Relaxed surfaces of In2S3 (R-3c)

Miller indices refer to the conventional cell with roughly a = 6.6 Å, c = 17.6 Å. A slab's termination, or an adsorbate's site, needn't be the most stable one. Unless it was free, the lattice is the bulk crystal's, which may come from another functional.

A (01-12) slab (12 In and 18 S atoms), relaxed in r2SCAN+rVV10:
30
Lattice="6.5808 0 0 0 7.0017 0 0 0 26.7817" pbc="T T F"
S 4.135 1.395 7.062
S 5.736 4.896 7.062
In 6.236 2.487 7.847
In 3.635 5.988 7.847
S 1.253 0.618 8.444
S 2.038 4.119 8.444
In 3.2 2.087 9.486
In 0.091 5.588 9.486
S 5.481 3.245 10.146
S 4.39 6.746 10.146
S 2.288 1.929 11.916
S 1.003 5.43 11.916
In 0.016 2.958 12.427
In 3.275 6.459 12.427
S 5.254 1.021 13.391
S 4.617 4.522 13.391
In 3.275 2.585 14.355
In 0.016 6.086 14.355
S 2.288 0.112 14.866
S 1.003 3.613 14.866
S 4.39 2.297 16.636
S 5.481 5.798 16.636
In 0.091 3.455 17.295
In 3.2 6.956 17.295
S 1.253 1.423 18.338
S 2.038 4.924 18.338
In 3.635 3.055 18.935
In 6.236 6.556 18.935
S 4.135 0.647 19.72
S 5.736 4.147 19.72

A (01-12) slab (20 In and 30 S atoms), relaxed in r2SCAN+rVV10 with the first 18 atoms held:
50
Lattice="6.5808 0 0 0 7.0017 0 0 0 36.3559" pbc="T T F"
In 3.29 2.571 14.393
In 0 6.072 14.393
S 2.305 0.095 14.825
S 0.986 3.595 14.825
S 4.276 2.355 16.744
S 5.595 5.856 16.744
In 0 3.379 17.176
In 3.29 6.88 17.176
S 1.319 1.429 18.178
S 1.971 4.93 18.178
In 3.29 2.98 19.18
In 0 6.481 19.18
S 4.276 0.503 19.612
S 5.595 4.004 19.612
S 2.305 2.764 21.531
S 0.986 6.265 21.531
In 3.29 0.287 21.963
In 0 3.788 21.963
S 4.137 1.406 7.068
S 5.734 4.907 7.068
In 6.24 2.5 7.849
In 3.631 6.001 7.849
S 1.256 0.625 8.444
S 2.035 4.126 8.444
In 3.198 2.096 9.491
In 0.092 5.597 9.491
S 5.477 3.248 10.149
S 4.394 6.749 10.149
S 2.3 1.934 11.913
S 0.99 5.435 11.913
In 0.019 2.949 12.415
In 3.271 6.45 12.415
S 5.259 1.017 13.415
S 4.612 4.518 13.415
S 5.259 1.841 22.941
S 4.612 5.342 22.941
In 3.271 3.41 23.94
In 0.019 6.911 23.94
S 2.3 0.925 24.443
S 0.99 4.425 24.443
S 4.394 3.111 26.207
S 5.477 6.612 26.207
In 3.198 0.762 26.865
In 0.092 4.263 26.865
S 1.256 2.233 27.912
S 2.035 5.734 27.912
In 6.24 0.359 28.506
In 3.631 3.859 28.506
S 4.137 1.452 29.288
S 5.734 4.953 29.288
